Relaxed structures: β-Al0.75Ga1.25O3/β-Al0.75In0.25GaO3 on β-AlGaO3(−201)

Each layer is strained to the substrate's lattice, and an alloy is one ordered cell. In a superlattice, the layers' middles were held while the interfaces relaxed.

A superlattice of the two layers (Al18Ga27In3O72), relaxed in r2SCAN:
120
Lattice="14.4621 0 0 0 2.974 0 5.9345 0 28.1871" pbc="T T T"
O 3.241 0 0.948
O 5.597 1.487 0.94
O 12.777 0 0.962
O 10.461 1.487 0.951
O 8.117 0 1.155
O 0.876 1.487 1.203
Ga 14.426 0 1.776
Ga 7.236 1.487 1.766
Ga 3.337 0 2.812
Ga 10.637 1.487 2.819
O 9.751 0 3.427
O 2.479 1.487 3.457
O 5.011 0 3.578
O 7.423 1.487 3.634
O 14.585 0 3.659
O 12.275 1.487 3.655
Al 8.347 0 4.649
Al 12.92 0 4.621
Ga 5.674 1.487 4.609
Al 1.056 1.487 4.662
O 1.695 0 5.633
O 6.677 0 5.641
O 8.99 1.487 5.611
O 13.86 1.487 5.629
O 11.516 0 5.832
O 4.215 1.487 5.88
Ga 10.626 1.487 6.43
Ga 3.322 0 6.466
Ga 6.743 0 7.501
Ga 14.033 1.487 7.494
O 13.146 0 8.089
O 5.862 1.487 8.106
O 8.415 0 8.24
O 3.513 0 8.325
O 10.818 1.487 8.289
O 15.679 1.487 8.304
Al 11.717 0 9.272
Al 16.311 0 9.288
Al 4.438 1.487 9.274
Ga 9.071 1.487 9.276
O 2.794 1.487 10.226
O 12.347 1.487 10.237
O 5.061 0 10.298
O 10.05 0 10.282
O 14.91 0 10.486
O 7.587 1.487 10.514
Ga 13.982 1.487 11.019
Ga 6.706 0 11.117
Ga 3.147 1.487 12.042
Ga 10.107 0 12.138
O 16.752 0 12.637
O 9.238 1.487 12.747
O 11.724 0 12.947
O 14.031 1.487 12.864
O 6.952 0 12.968
O 4.717 1.487 12.957
In 15.139 0 13.946
Al 7.856 1.487 13.944
Al 5.306 0 13.953
Ga 12.341 1.487 13.994
O 6.216 1.487 14.904
O 8.44 0 14.977
O 13.263 0 15.049
O 3.899 0 15.167
O 10.891 1.487 15.234
O 15.792 1.487 15.227
Ga 17.497 1.487 15.801
Ga 10.054 0 15.856
Ga 6.55 1.487 16.733
Ga 13.531 0 16.894
O 5.674 0 17.324
O 12.646 1.487 17.483
O 17.416 1.487 17.642
O 10.35 0 17.695
O 8.117 1.487 17.657
O 15.118 0 17.781
In 4.09 0 18.693
Al 8.71 0 18.674
Al 11.264 1.487 18.655
Al 15.747 1.487 18.731
O 9.617 1.487 19.617
O 11.86 0 19.702
O 16.639 0 19.748
O 7.298 0 19.877
O 14.356 1.487 19.947
O 4.746 1.487 19.967
Ga 6.456 1.487 20.539
Ga 13.499 0 20.556
Ga 9.954 1.487 21.449
Ga 16.926 0 21.6
O 9.07 0 22.047
O 16.059 1.487 22.224
O 13.756 0 22.423
O 6.365 1.487 22.383
O 11.505 1.487 22.408
O 18.513 0 22.517
Al 12.116 0 23.402
Al 14.684 1.487 23.437
In 7.516 0 23.464
Al 19.147 1.487 23.461
O 15.294 0 24.43
O 13.02 1.487 24.42
O 5.602 0 24.502
O 10.709 0 24.621
O 8.194 1.487 24.734
O 17.781 1.487 24.711
Ga 16.911 0 25.304
Ga 9.905 1.487 25.334
Ga 13.179 1.487 26.303
Ga 5.891 0 26.358
O 12.267 0 26.909
O 19.476 1.487 26.979
O 7.533 0 27.212
O 17.114 0 27.178
O 9.932 1.487 27.194
O 14.808 1.487 27.155
Al 15.458 0 28.14
Al 8.206 1.487 28.137
Al 10.871 0 28.176
Al 18.063 1.487 28.166
